Relaxed point defects in SrPd2Al9 (I41/amd)

Each is one defect in a periodic cell, named by the atoms that it adds and removes. Nearby atoms may have rearranged, and its site needn't be the most stable one. Unless it was free, the lattice is the bulk crystal's, which may come from another functional.

One Sr vacancy (Al54Pd12Sr5), relaxed in r2SCAN:
71
Lattice="0 10.7828 0 5.3914 -5.3914 10.7629 21.5657 0 21.5259" pbc="T T T"
Al 1.314 0.491 1.327
Al 1.314 4.901 1.327
Al 2.136 6.769 3.099
Al 2.136 9.405 3.099
Al 2.192 1.369 4.049
Al 2.192 4.022 4.049
Al 4.063 -0.519 4.905
Al 4.063 5.91 4.905
Al 5.391 8.087 6.278
Pd 5.391 0.005 7.181
Pd 5.391 5.386 7.181
Al 7.568 6.758 7.651
Al 7.568 9.416 7.651
Al 5.391 2.696 8.071
Pd 8.128 2.696 8.939
Al 6.71 0.559 9.458
Al 6.71 4.832 9.458
Sr 5.391 -2.696 9.877
Al 8.602 -1.365 10.309
Al 8.602 6.756 10.309
Pd 10.783 0.021 10.774
Pd 10.783 5.371 10.774
Al 8.578 1.381 11.229
Al 8.578 4.01 11.229
Al 10.783 8.087 11.66
Pd 8.066 -2.696 12.545
Al 9.452 -0.515 13.011
Al 12.114 -0.515 13.011
Al 9.452 5.907 13.011
Al 12.114 5.907 13.011
Sr 10.783 2.696 13.442
Al 13.983 6.761 14.812
Al 13.983 9.413 14.812
Sr 10.783 -2.696 15.246
Al 12.111 0.519 15.668
Al 12.111 4.873 15.668
Pd 13.484 2.696 16.139
Al 14.847 0.512 16.613
Al 14.847 4.879 16.613
Sr 16.174 8.087 17.041
Al 12.966 -4.023 17.47
Al 12.966 -1.369 17.47
Sr 16.174 2.696 18.836
Al 14.848 -0.504 19.27
Al 17.501 -0.504 19.27
Al 14.848 5.895 19.27
Al 17.501 5.895 19.27
Pd 18.829 8.087 19.702
Al 20.247 5.951 20.221
Al 20.247 10.223 20.221
Al 16.174 -2.696 20.623
Al 18.355 1.365 21.071
Al 18.355 4.027 21.071
Al 18.379 -1.381 21.992
Al 18.379 6.773 21.992
Al 20.251 0.491 22.853
Al 20.251 4.901 22.853
Pd 18.891 2.696 23.308
Al 21.566 2.696 24.222
Al 19.429 -4.014 24.624
Al 19.429 -1.377 24.624
Pd 21.566 0.041 25.144
Pd 21.566 5.351 25.144
Al 21.566 -2.696 26.012
Pd 24.256 -2.696 26.902
Al 22.893 -0.512 27.376
Al 22.893 5.904 27.376
Al 24.774 1.369 28.233
Al 24.774 4.023 28.233
Al 24.78 -4.024 29.177
Al 24.78 -1.367 29.177

One Pd vacancy (Al54Pd11Sr6), relaxed in r2SCAN:
71
Lattice="0 10.7828 0 5.3914 -5.3914 10.7629 21.5657 0 21.5259" pbc="T T T"
Al 1.309 0.479 1.35
Al 1.33 4.878 1.334
Al 2.188 6.776 3.112
Al 2.068 9.459 3.156
Al 2.068 1.324 4.02
Al 2.188 4.007 4.063
Al 4.05 -0.499 4.91
Al 4.065 5.923 4.899
Al 5.391 8.116 6.272
Pd 5.391 5.402 7.136
Pd 5.391 -0.013 7.2
Al 7.574 6.771 7.629
Al 7.596 9.424 7.629
Al 5.391 2.684 8.071
Pd 8.087 2.696 8.969
Al 6.723 0.504 9.442
Al 6.715 4.878 9.41
Sr 5.391 -2.695 9.854
Al 8.6 -1.38 10.31
Al 8.578 6.75 10.309
Pd 10.783 -0.011 10.802
Al 8.605 1.368 11.238
Al 8.604 4.02 11.228
Al 10.783 8.059 11.666
Pd 8.067 -2.716 12.569
Al 9.457 -0.532 13.039
Al 12.109 -0.532 13.039
Al 9.441 5.891 13.028
Al 12.125 5.891 13.028
Sr 10.783 2.731 13.457
Al 14.106 6.716 14.782
Al 13.986 9.398 14.826
Sr 10.783 -2.731 15.244
Al 12.109 0.532 15.662
Al 12.125 4.892 15.673
Pd 13.499 2.716 16.132
Al 14.844 0.513 16.604
Al 14.865 4.912 16.589
Sr 16.174 8.102 17.058
Al 12.961 -4.02 17.473
Al 12.961 -1.368 17.463
Sr 16.174 2.695 18.847
Al 14.842 -0.504 19.259
Al 17.506 -0.504 19.259
Al 14.851 5.905 19.291
Al 17.498 5.905 19.291
Pd 18.87 8.087 19.732
Al 20.234 5.896 20.205
Al 16.174 -2.684 20.63
Al 18.379 1.359 21.072
Al 18.357 4.011 21.073
Pd 16.174 0.013 21.501
Al 18.353 -1.372 21.991
Al 18.352 6.759 22.001
Sr 21.566 8.073 22.406
Al 20.257 0.479 22.876
Al 20.236 4.878 22.86
Pd 18.89 2.676 23.332
Al 21.566 2.748 24.244
Al 19.377 -4.007 24.638
Al 19.498 -1.324 24.682
Pd 21.566 5.391 25.114
Al 21.566 -2.748 25.983
Pd 24.241 -2.676 26.895
Al 22.875 -0.479 27.352
Al 22.896 5.905 27.367
Al 24.779 1.372 28.236
Al 24.779 4.024 28.226
Al 24.775 -4.011 29.154
Al 24.752 -1.359 29.155
Al 25.633 4.878 30.936

One Al vacancy (Al53Pd12Sr6), relaxed in r2SCAN:
71
Lattice="0 10.7828 0 5.3914 -5.3914 10.7629 21.5657 0 21.5259" pbc="T T T"
Al 1.317 0.579 1.379
Al 1.317 4.812 1.379
Al 2.207 6.769 3.11
Al 2.207 9.405 3.11
Al 2.117 1.378 4.003
Al 2.117 4.013 4.003
Al 4.06 -0.491 4.918
Al 4.06 5.882 4.918
Pd 2.736 8.087 5.377
Al 5.391 8.087 6.272
Pd 5.391 0.021 7.171
Pd 5.391 5.371 7.171
Al 7.573 6.758 7.634
Al 7.573 9.416 7.634
Al 5.391 2.696 8.072
Pd 8.066 2.696 8.974
Al 6.714 0.507 9.439
Al 6.714 4.885 9.439
Sr 5.391 -2.696 9.843
Al 8.608 -1.366 10.32
Al 8.608 6.758 10.32
Pd 10.783 0.041 10.768
Pd 10.783 5.351 10.768
Al 8.578 1.364 11.227
Al 8.578 4.027 11.227
Al 10.783 8.087 11.688
Pd 8.234 -2.696 12.584
Al 9.464 -0.489 13.034
Al 12.101 -0.489 13.034
Al 9.464 5.881 13.034
Al 12.101 5.881 13.034
Sr 10.783 2.696 13.454
Al 14.058 6.77 14.766
Al 14.058 9.404 14.766
Sr 10.783 -2.696 15.241
Al 12.115 0.491 15.681
Al 12.115 4.901 15.681
Pd 13.438 2.696 16.14
Al 14.845 0.521 16.588
Al 14.845 4.87 16.588
Sr 16.174 8.087 17.065
Al 12.972 -4.019 17.468
Al 12.972 -1.373 17.468
Sr 16.174 2.696 18.835
Al 14.845 -0.514 19.274
Al 17.503 -0.514 19.274
Al 14.845 5.905 19.274
Al 17.503 5.905 19.274
Pd 18.891 8.087 19.736
Al 16.174 -2.696 20.635
Al 18.349 1.366 21.083
Al 18.349 4.025 21.083
Al 18.379 -1.364 21.99
Al 18.379 6.755 21.99
Sr 21.566 8.087 22.429
Al 20.248 0.579 22.905
Al 20.248 4.812 22.905
Pd 18.723 2.696 23.347
Al 19.359 -4.014 24.636
Al 19.359 -1.377 24.636
Pd 21.566 -0.147 25.087
Pd 21.566 5.538 25.087
Al 21.566 -2.696 25.982
Al 22.895 -0.521 27.351
Al 22.895 5.913 27.351
Al 24.768 1.373 28.231
Al 24.768 4.019 28.231
Al 24.775 -4.025 29.16
Al 24.775 -1.367 29.16
Al 25.634 0.507 30.965
Al 25.634 4.885 30.965
